Relaxed point defects in Tl9NdTe6 (I4/m)

Each is one defect in a periodic cell, named by the atoms that it adds and removes. Nearby atoms may have rearranged, and its site needn't be the most stable one. Unless it was free, the lattice is the bulk crystal's, which may come from another functional.

One Tl vacancy (Nd4Te24Tl35), relaxed in r2SCAN+rVV10:
63
Lattice="-8.9129 -8.9129 0 8.9129 -8.9129 0 0 -17.8258 13.204" pbc="T T T"
Te -1.534 -14.746 0
Te 1.533 -12.008 0
Te -3.095 -10.446 0
Te 5.833 -10.447 0
Tl 0 -8.913 0
Te -5.833 -7.379 0
Te 3.095 -7.379 0
Te -1.533 -5.818 0
Nd -4.456 -4.456 0
Nd 4.456 -4.456 0
Te 1.534 -3.08 0
Tl -2.928 -16.708 2.065
Tl 1.117 -14.898 2.065
Tl -1.22 -11.979 2.095
Tl 7.796 -11.841 2.065
Tl 3.066 -10.133 2.095
Tl -5.985 -10.03 2.065
Tl -3.066 -7.693 2.095
Tl 1.22 -5.846 2.095
Te -4.456 -13.369 3.165
Te 4.456 -13.369 3.165
Te 0 -17.826 3.429
Te 0 -8.913 3.439
Tl 1.432 -21.072 4.487
Tl -3.246 -19.258 4.487
Tl -5.647 -16.42 4.459
Tl 3.246 -16.394 4.487
Tl -1.432 -14.58 4.487
Tl 7.507 -14.56 4.459
Tl 1.406 -12.179 4.459
Tl -3.266 -10.319 4.459
Te 1.376 -23.824 6.602
Te -1.352 -20.752 6.602
Te -5.998 -19.202 6.602
Te 2.926 -19.178 6.602
Nd 0 -17.826 6.602
Te -2.926 -16.474 6.602
Te 5.998 -16.45 6.602
Te 1.352 -14.899 6.602
Tl -4.456 -13.369 6.602
Tl 4.456 -13.369 6.602
Te -1.376 -11.827 6.602
Nd 0 -8.913 6.602
Tl 3.266 -25.333 8.745
Tl -1.406 -23.473 8.745
Tl -7.507 -21.092 8.745
Tl 1.432 -21.072 8.717
Tl -3.246 -19.258 8.717
Tl 5.647 -19.232 8.745
Tl 3.246 -16.394 8.717
Tl -1.432 -14.58 8.717
Te 0 -26.739 9.765
Te 0 -17.826 9.775
Te -4.456 -22.282 10.039
Te 4.456 -22.282 10.039
Tl -1.22 -29.805 11.109
Tl 3.066 -27.959 11.109
Tl 5.985 -25.621 11.139
Tl -3.066 -25.518 11.109
Tl -7.796 -23.811 11.139
Tl 1.22 -23.672 11.109
Tl -1.117 -20.754 11.139
Tl 2.928 -18.943 11.139
